Relaxed structures from a DFT study of the 180° domain wall on (10-10) in wurtzite Al0.583Mg0.278Ta0.139N

They can include metastable forms and reference structures, such as a clean host or a free molecule. Learned potentials proposed many of the starting structures, and made any amorphous part.

The alloy with the wall at one place (Al63Mg30N108Ta15), relaxed in r2SCAN+rVV10:
216
Lattice="10.0588 0 0 0 9.7122 0 0.0673 1.7301 25.3126" pbc="T T T"
N 2.717 2.308 0.78
N 2.29 8.761 0.816
N 7.275 8.825 0.814
N 7.716 2.461 0.938
N 7.797 5.494 0.899
Al 5.36 8.748 0.866
Mg 10.006 8.768 0.925
Al 4.674 2.38 0.986
Al 9.643 2.46 0.984
Al 9.773 5.563 1.045
N 2.751 5.697 0.999
Al 4.593 5.617 1.054
Ta 2.515 0.66 1.756
N 4.785 0.674 1.762
Mg 2.121 4.004 1.799
Mg 7.198 0.773 1.866
N 0.283 0.896 1.916
N 0.102 3.976 1.897
N 5.23 3.962 1.877
Al 7.168 3.961 1.889
Al 2.128 7.145 1.907
N 5.189 7.16 1.899
N 0.208 7.06 2.018
Mg 7.272 7.176 1.957
N 2.794 3.942 3.711
Al 4.699 4.022 3.726
Al 9.638 4.046 3.706
N 7.729 4.061 3.688
Al 4.671 7.132 3.686
N 2.794 7.34 3.685
N 2.556 0.639 3.773
Mg 4.759 0.615 3.767
Ta 9.807 0.748 3.772
Al 9.682 7.064 3.798
N 7.867 0.629 3.873
N 7.833 7.165 3.922
N 0.349 2.418 4.59
Ta 2.538 2.392 4.719
N 4.842 2.404 4.675
Mg 7.042 2.423 4.691
N 0.145 5.52 4.695
Mg 2.187 5.629 4.683
N 5.244 5.575 4.681
Al 7.184 5.584 4.708
N 5.356 8.636 4.723
Al 2.166 8.728 4.673
Al 7.266 8.7 4.703
N 0.264 8.758 4.72
N 7.78 5.526 6.527
Al 9.698 5.526 6.485
N 7.793 8.775 6.548
N 2.768 8.951 6.462
Mg 9.809 2.429 6.606
N 2.821 5.448 6.584
Al 4.661 5.531 6.571
Ta 4.74 8.757 6.573
Al 9.737 8.765 6.561
N 2.574 2.349 6.705
N 7.71 2.438 6.663
Mg 4.717 2.459 6.705
N 5.401 0.665 7.442
N 9.911 7.158 7.39
N 0.16 0.588 7.528
Al 2.063 0.693 7.454
Ta 7.365 0.77 7.505
Al 2.108 4.048 7.451
Al 7.21 4.064 7.508
Mg 2.155 7.126 7.485
N 5.117 7.156 7.481
N 0.235 4.124 7.557
N 5.337 4.121 7.592
Al 7.89 7.098 7.557
N 7.39 7.098 9.345
N 2.326 0.75 9.351
N 7.45 0.903 9.4
N 2.245 3.899 9.374
N 7.394 4.003 9.427
Al 0.273 4.084 9.392
Al 5.466 4.134 9.432
Al 5.46 7.192 9.387
N 2.224 7.325 9.409
Al 0.278 10.348 9.423
Mg 5.35 0.699 9.528
Mg 0.234 7.262 9.476
N 9.867 2.368 10.235
Mg 2.896 5.716 10.244
N 4.791 8.689 10.234
Ta 2.856 2.372 10.267
Al 7.921 2.454 10.252
N 4.934 5.632 10.34
Al 7.914 5.587 10.347
Al 2.928 8.681 10.324
N 4.803 2.559 10.365
Mg 7.861 8.829 10.445
N 9.803 5.46 10.483
N 9.876 8.998 10.479
Al 5.525 2.405 12.144
N 2.086 2.458 12.128
Al 5.453 5.758 12.106
N 2.335 8.767 12.143
Ta 0.084 2.39 12.195
N 7.552 2.459 12.18
N 7.305 5.537 12.155
Al 0.335 5.717 12.211
Al 0.441 8.781 12.175
Mg 5.33 8.903 12.201
N 2.257 5.593 12.33
N 7.33 8.987 12.355
N 4.845 1.041 13.032
N 4.838 4.049 13.049
Ta 2.841 4.009 13.148
Al 7.916 4.112 13.101
N 9.954 7.245 13.141
Mg 7.911 7.271 13.09
Al 7.837 10.466 13.148
N 9.863 4.069 13.209
N 4.784 7.112 13.178
Al 2.895 7.295 13.172
Mg 2.879 10.402 13.202
N 9.895 10.486 13.199
Al 0.45 7.226 14.932
Al 5.404 7.197 14.908
N 2.27 7.274 14.901
Mg 5.325 10.539 14.932
N 2.3 3.934 14.986
Ta 5.417 4.016 14.998
N 7.387 4.039 14.961
N 7.448 10.588 15.023
Al 0.355 4.037 15.085
N 7.337 7.193 15.112
Al 0.43 10.577 15.079
N 2.266 10.646 15.116
N 9.821 2.456 15.83
N 4.904 5.607 15.813
N 9.925 5.641 15.916
N 4.955 8.748 15.877
Mg 2.81 8.882 15.923
Ta 7.885 8.883 15.909
N 9.865 8.899 15.941
Al 7.978 2.44 15.993
Mg 2.824 5.725 16.015
Al 8.009 5.651 16.02
Al 2.852 2.38 16.058
N 4.798 2.535 16.071
N 7.43 5.565 17.724
N 7.233 8.911 17.739
Mg 0.364 2.404 17.81
N 7.339 2.517 17.755
Mg 5.423 5.592 17.847
Al 0.439 5.712 17.809
Ta 5.254 8.863 17.766
N 2.42 2.467 17.856
Al 5.455 2.512 17.871
Al 0.513 8.863 17.894
N 2.45 8.898 17.948
N 2.341 5.618 17.982
N 10.026 7.281 18.604
Al 7.894 4.091 18.694
N 4.773 7.31 18.708
N 4.799 10.594 18.699
Al 2.959 4.025 18.753
N 9.826 4.164 18.754
Al 2.817 7.247 18.836
Mg 8.002 7.2 18.797
N 10.04 10.385 18.796
Al 2.746 10.567 18.751
Mg 8.016 10.555 18.791
N 4.823 3.922 18.891
N 7.351 4.148 20.535
Ta 0.372 4.043 20.595
N 2.355 4.031 20.638
Al 5.476 4.04 20.614
Mg 0.347 7.333 20.615
Mg 5.435 7.274 20.648
Al 0.453 10.471 20.589
N 2.423 10.568 20.624
N 2.459 7.275 20.687
N 7.211 10.387 20.709
Ta 5.325 10.536 20.655
N 7.491 7.285 20.805
N 9.956 2.395 21.383
Al 7.952 5.652 21.474
N 4.742 8.991 21.547
Al 2.891 2.421 21.61
Mg 7.892 2.438 21.6
N 4.793 5.53 21.594
Al 2.886 5.692 21.553
Al 2.837 8.91 21.555
Al 8.02 8.881 21.578
N 9.881 9.044 21.602
N 4.871 2.489 21.657
N 9.844 5.551 21.691
N 2.34 5.561 23.347
N 2.298 9.043 23.33
N 2.434 2.428 23.395
Ta 5.379 5.609 23.45
N 7.365 5.557 23.38
N 7.447 8.927 23.442
Al 0.411 9.044 23.377
Mg 0.369 2.41 23.466
Al 5.445 2.377 23.549
Al 0.451 5.6 23.48
Mg 5.362 8.948 23.491
N 7.309 2.456 23.553
Al 2.848 4.003 24.227
Mg 2.724 7.342 24.332
Ta 7.939 7.285 24.314
N 9.93 7.288 24.302
N 9.769 10.443 24.302
Al 2.91 10.534 24.281
N 4.853 4.011 24.389
Al 7.977 3.96 24.399
N 9.859 4.157 24.427
N 4.778 10.608 24.429
Al 7.94 10.578 24.389
N 5.056 7.166 24.466

The alloy with the wall at one place (Al63Mg30N108Ta15), relaxed in r2SCAN+rVV10:
216
Lattice="10.0588 0 0 0 9.7122 0 0.0673 1.7301 25.3126" pbc="T T T"
N 2.731 2.314 0.79
N 2.305 8.763 0.824
N 7.288 8.829 0.816
N 7.732 2.464 0.94
N 7.812 5.497 0.901
Al 5.373 8.755 0.87
Mg 10.021 8.767 0.93
Al 4.686 2.383 0.991
Al 9.658 2.465 0.986
Al 9.789 5.565 1.049
N 2.768 5.701 1.006
Al 4.608 5.62 1.058
Ta 2.517 0.664 1.763
N 4.806 0.679 1.765
Mg 2.139 4.012 1.812
Mg 7.205 0.779 1.865
N 0.302 0.898 1.915
N 0.119 3.979 1.9
N 5.245 3.966 1.879
Al 7.182 3.963 1.889
Al 2.146 7.147 1.917
N 5.205 7.165 1.903
N 0.228 7.059 2.024
Mg 7.288 7.18 1.956
N 2.812 3.956 3.727
Al 4.715 4.023 3.729
N 7.751 4.057 3.685
Al 9.654 4.053 3.71
Al 4.689 7.132 3.685
N 2.814 7.342 3.697
N 2.571 0.641 3.78
Mg 4.766 0.633 3.764
Ta 9.822 0.749 3.771
Al 9.706 7.063 3.807
N 7.885 0.634 3.865
N 7.854 7.169 3.917
N 0.365 2.425 4.586
Ta 2.516 2.398 4.72
N 4.877 2.41 4.676
Mg 7.059 2.424 4.69
N 0.145 5.517 4.715
Mg 2.191 5.638 4.714
N 5.285 5.581 4.67
Al 7.228 5.579 4.699
Al 2.182 8.728 4.685
N 5.39 8.656 4.725
Al 7.306 8.711 4.688
N 0.278 8.768 4.715
Al 4.723 5.515 6.538
N 7.786 5.545 6.54
Al 9.72 5.6 6.535
N 2.856 8.969 6.459
Mg 9.862 2.447 6.61
N 2.899 5.455 6.592
Al 9.756 8.707 6.581
Ta 4.798 8.781 6.561
N 7.801 8.761 6.551
N 2.555 2.351 6.693
N 7.739 2.422 6.657
Mg 4.727 2.467 6.69
N 0.186 7.171 7.331
N 0.178 0.576 7.53
Al 2.075 0.685 7.477
N 5.453 0.686 7.455
Ta 7.405 0.764 7.509
Al 2.153 4.074 7.483
Al 7.242 4.056 7.54
Mg 2.198 7.124 7.497
N 5.32 7.147 7.463
Al 7.316 7.078 7.542
N 0.288 4.136 7.609
N 5.392 4.119 7.601
N 2.671 0.737 9.285
N 2.881 3.897 9.265
Al 9.697 4.15 9.338
N 7.775 7.069 9.296
Mg 9.819 7.175 9.345
Mg 4.809 0.701 9.445
N 7.896 0.925 9.382
N 7.816 3.995 9.376
Al 4.817 4.08 9.353
N 2.832 7.341 9.372
Al 4.697 7.26 9.424
Al 9.788 10.345 9.371
Ta 2.288 2.368 10.198
Al 7.211 2.466 10.247
N 5.318 8.736 10.219
N 0.285 2.353 10.273
N 5.335 2.522 10.307
N 5.263 5.616 10.329
Al 7.225 5.622 10.262
Mg 2.266 5.677 10.277
Al 2.197 8.761 10.339
Mg 7.29 8.76 10.346
N 0.279 5.447 10.432
N 0.288 8.942 10.386
Al 4.843 2.4 12.078
N 2.867 2.48 12.083
N 7.848 5.497 12.078
Al 9.702 5.71 12.101
Al 4.786 5.757 12.146
N 2.684 8.776 12.11
Mg 4.756 8.799 12.121
N 7.81 2.443 12.188
Ta 9.774 2.407 12.208
Al 9.77 8.874 12.172
N 2.86 5.683 12.331
N 7.941 9.056 12.281
N 5.275 0.924 13.003
N 5.204 4.032 13.015
Al 7.225 4.083 12.999
Mg 7.38 7.272 13.022
N 0.178 7.235 13.065
Al 2.181 7.339 13.089
Al 7.145 10.473 13.067
N 0.248 10.582 13.129
N 0.357 4.052 13.159
Ta 2.369 4.065 13.152
N 5.331 7.137 13.155
Mg 2.54 10.412 13.169
N 7.331 4.05 14.949
Al 5.434 7.215 14.941
N 2.212 7.281 14.918
Ta 5.345 4.049 15.023
Al 0.385 7.234 14.983
Mg 5.182 10.533 14.993
N 7.387 10.581 14.993
N 2.404 3.964 15.083
N 7.412 7.232 15.14
Al 0.494 10.598 15.07
Al 0.411 4.037 15.156
N 2.352 10.667 15.152
N 9.81 2.454 15.797
N 4.904 5.662 15.846
Al 7.943 2.44 15.941
N 9.906 5.628 15.918
N 4.929 8.736 15.909
Mg 2.813 8.864 15.932
Ta 7.907 8.929 15.906
N 9.893 8.946 15.923
Al 7.99 5.64 16.009
Mg 2.85 5.777 16.034
Al 2.883 2.405 16.114
N 4.802 2.535 16.099
N 7.357 2.519 17.738
N 7.429 5.566 17.722
N 7.241 8.924 17.742
Mg 0.345 2.402 17.813
Al 0.442 5.719 17.823
Ta 5.27 8.868 17.785
N 2.404 2.474 17.889
Al 5.476 2.517 17.881
Mg 5.426 5.604 17.867
Al 0.522 8.876 17.904
N 2.342 5.632 17.998
N 2.449 8.904 17.962
N 10.02 7.293 18.595
Al 7.899 4.094 18.688
N 4.779 7.321 18.732
N 4.804 10.602 18.71
Al 2.961 4.035 18.767
N 9.83 4.17 18.754
Mg 7.999 7.208 18.788
N 10.037 10.391 18.804
Al 2.752 10.572 18.767
Mg 8.016 10.561 18.795
N 4.827 3.925 18.898
Al 2.825 7.258 18.852
N 7.359 4.151 20.534
Ta 0.379 4.047 20.597
Al 5.482 4.046 20.62
Mg 0.346 7.34 20.613
Al 0.458 10.477 20.596
N 2.428 10.573 20.637
N 2.361 4.039 20.65
N 2.458 7.282 20.699
Mg 5.448 7.282 20.663
N 7.217 10.393 20.715
Ta 5.33 10.541 20.666
N 7.504 7.29 20.805
N 9.964 2.401 21.388
Al 7.96 5.655 21.474
Al 2.898 2.427 21.619
Mg 7.9 2.444 21.604
N 4.801 5.536 21.601
Al 2.893 5.699 21.562
Al 2.842 8.915 21.566
Al 8.029 8.886 21.582
N 4.748 8.996 21.557
N 9.889 9.05 21.607
N 4.877 2.495 21.664
N 9.853 5.555 21.692
N 2.307 9.048 23.34
N 2.443 2.432 23.404
N 2.351 5.566 23.356
N 7.376 5.561 23.381
N 7.458 8.93 23.445
Al 0.421 9.048 23.382
Mg 0.38 2.414 23.471
Al 0.462 5.605 23.482
Ta 5.389 5.613 23.455
Mg 5.374 8.953 23.499
Al 5.455 2.382 23.555
N 7.319 2.461 23.556
Al 2.859 4.009 24.236
Mg 2.733 7.346 24.341
Ta 7.952 7.289 24.317
N 9.943 7.292 24.304
N 9.78 10.447 24.307
Al 2.921 10.538 24.289
N 4.863 4.016 24.394
Al 7.99 3.965 24.401
N 9.871 4.161 24.428
N 4.79 10.613 24.434
Al 7.952 10.583 24.392
N 5.069 7.171 24.471

The alloy with the wall at one place (Al63Mg30N108Ta15), relaxed in r2SCAN+rVV10:
216
Lattice="10.0588 0 0 0 9.7122 0 0.0673 1.7301 25.3126" pbc="T T T"
N 2.728 2.314 0.785
N 2.304 8.766 0.822
N 7.284 8.832 0.819
N 7.73 2.466 0.942
N 7.81 5.499 0.908
Al 5.37 8.757 0.869
Mg 10.02 8.771 0.933
Al 4.684 2.386 0.987
Al 9.657 2.466 0.988
N 2.765 5.703 1.004
Al 4.606 5.622 1.057
Al 9.788 5.567 1.051
Ta 2.523 0.666 1.761
N 4.799 0.681 1.764
Mg 2.139 4.013 1.81
Mg 7.204 0.782 1.867
N 0.301 0.9 1.918
N 0.119 3.981 1.902
N 5.243 3.968 1.877
Al 7.18 3.964 1.892
Al 2.146 7.15 1.915
N 5.202 7.167 1.902
N 0.228 7.062 2.025
Mg 7.285 7.183 1.958
N 2.814 3.956 3.726
Al 4.718 4.023 3.729
N 7.751 4.059 3.687
Al 9.654 4.056 3.711
Al 4.689 7.134 3.685
N 2.815 7.345 3.696
N 2.57 0.643 3.781
Mg 4.766 0.637 3.766
Ta 9.824 0.75 3.773
Al 9.707 7.065 3.807
N 7.888 0.636 3.868
N 7.856 7.172 3.919
N 0.365 2.429 4.589
Ta 2.509 2.401 4.718
N 4.884 2.413 4.674
Mg 7.062 2.426 4.695
N 0.148 5.519 4.715
Mg 2.194 5.64 4.712
N 5.286 5.583 4.669
Al 7.229 5.581 4.701
Al 2.184 8.73 4.686
N 5.391 8.658 4.725
Al 7.308 8.713 4.69
N 0.279 8.769 4.717
Al 4.728 5.517 6.537
N 7.789 5.548 6.541
Al 9.722 5.604 6.534
N 2.86 8.971 6.46
Mg 9.866 2.45 6.615
N 2.904 5.458 6.589
Al 9.759 8.707 6.583
Ta 4.802 8.784 6.562
N 7.804 8.763 6.554
N 2.557 2.353 6.692
N 7.746 2.422 6.663
Mg 4.73 2.468 6.685
N 0.193 7.173 7.333
N 0.182 0.576 7.532
Al 2.079 0.686 7.477
N 5.458 0.69 7.454
Ta 7.411 0.764 7.516
Al 2.156 4.077 7.478
Al 7.248 4.059 7.542
Mg 2.206 7.125 7.499
N 5.322 7.149 7.465
Al 7.316 7.08 7.546
N 0.292 4.144 7.609
N 5.398 4.117 7.598
N 2.679 0.735 9.283
N 2.888 3.903 9.255
Al 4.825 4.08 9.348
Al 9.704 4.156 9.337
N 7.779 7.07 9.3
Mg 9.82 7.173 9.344
Mg 4.818 0.701 9.441
N 7.899 0.927 9.392
N 7.822 3.998 9.38
N 2.838 7.338 9.378
Al 4.705 7.262 9.432
Al 9.792 10.344 9.371
N 0.318 2.356 10.245
Ta 2.324 2.373 10.197
N 5.325 8.742 10.222
N 5.321 2.522 10.316
Al 7.206 2.473 10.25
N 5.274 5.611 10.32
Al 7.24 5.625 10.278
Mg 2.272 5.673 10.279
Al 2.198 8.761 10.338
Mg 7.298 8.753 10.369
N 0.284 8.935 10.389
N 0.283 5.446 10.451
Al 4.889 2.4 12.111
N 2.863 2.517 12.103
N 7.856 5.525 12.095
Al 4.819 5.726 12.131
Al 9.706 5.735 12.122
N 2.662 8.794 12.111
Mg 4.75 8.844 12.12
Ta 9.769 2.432 12.156
N 7.834 2.459 12.158
Al 9.788 8.852 12.182
N 2.869 5.624 12.326
N 7.958 9.016 12.317
N 5.379 0.939 13.032
N 5.341 4.027 13.032
Al 7.282 4.106 13.079
N 5.3 7.143 13.117
N 0.268 7.231 13.143
Al 2.221 7.346 13.127
Mg 7.291 7.262 13.066
Al 7.212 10.481 13.084
N 0.193 10.599 13.113
N 0.29 4.062 13.191
Ta 2.282 4.064 13.163
Mg 2.338 10.422 13.165
Al 4.688 7.24 14.804
N 7.781 4.047 14.93
N 2.85 7.305 14.858
Mg 4.72 10.544 14.932
N 2.918 3.945 15.015
Ta 4.884 4.012 14.976
Al 9.83 7.212 15.011
N 7.842 10.635 14.964
Al 9.823 10.58 15.014
Al 9.708 4.088 15.119
N 7.906 7.164 15.089
N 2.727 10.663 15.073
N 0.234 2.482 15.792
N 5.324 5.671 15.769
N 5.462 8.743 15.77
N 0.245 5.634 15.912
Mg 2.257 8.923 15.857
Ta 7.524 8.872 15.886
N 9.995 8.923 15.937
Al 2.149 2.364 15.997
N 5.434 2.509 16.023
Al 7.374 2.48 15.969
Al 7.31 5.626 15.962
Mg 2.349 5.748 15.982
Ta 5.173 8.877 17.742
N 2.362 2.477 17.843
N 7.436 2.507 17.845
N 7.373 5.565 17.758
Al 0.433 5.714 17.825
N 7.163 8.91 17.794
Mg 0.221 2.416 17.864
Al 5.523 2.51 17.919
Mg 5.336 5.592 17.887
Al 0.453 8.87 17.874
N 2.474 8.904 17.906
N 2.37 5.628 18.008
N 10.022 7.286 18.612
Al 2.941 4.008 18.738
Al 7.897 4.119 18.723
N 4.752 7.34 18.709
Al 2.722 10.588 18.72
N 4.799 10.604 18.691
N 9.816 4.202 18.786
Mg 7.993 7.196 18.782
Al 2.793 7.261 18.837
N 10.033 10.368 18.822
Mg 8.016 10.516 18.823
N 4.807 3.897 18.896
N 2.36 4.036 20.644
Al 5.469 4.043 20.623
Ta 0.38 4.055 20.614
N 7.342 4.16 20.557
Mg 0.335 7.344 20.621
Mg 5.445 7.287 20.646
Al 0.458 10.473 20.604
N 2.429 10.573 20.613
N 2.449 7.29 20.689
N 7.2 10.389 20.731
Ta 5.316 10.537 20.658
N 7.497 7.293 20.806
N 9.958 2.4 21.388
Al 2.888 5.704 21.55
Al 7.952 5.661 21.485
Al 2.892 2.425 21.61
Mg 7.892 2.445 21.603
N 4.794 5.543 21.59
Al 2.835 8.918 21.557
Al 8.022 8.885 21.591
N 4.739 8.992 21.552
N 9.882 9.05 21.617
N 4.871 2.49 21.663
N 9.845 5.561 21.706
N 2.349 5.57 23.349
N 2.304 9.052 23.334
N 2.439 2.433 23.398
Ta 5.381 5.618 23.449
N 7.368 5.565 23.389
Al 0.417 9.049 23.388
Mg 0.374 2.415 23.472
Al 0.461 5.609 23.488
N 7.453 8.931 23.453
Mg 5.369 8.954 23.495
Al 5.453 2.382 23.552
N 7.316 2.463 23.559
Al 2.855 4.01 24.229
Mg 2.734 7.35 24.337
Ta 7.947 7.289 24.324
N 9.94 7.295 24.312
N 9.777 10.45 24.312
Al 2.918 10.541 24.285
N 4.86 4.019 24.389
Al 7.987 3.967 24.403
N 9.869 4.163 24.432
N 4.786 10.614 24.432
Al 7.949 10.585 24.396
N 5.063 7.173 24.469
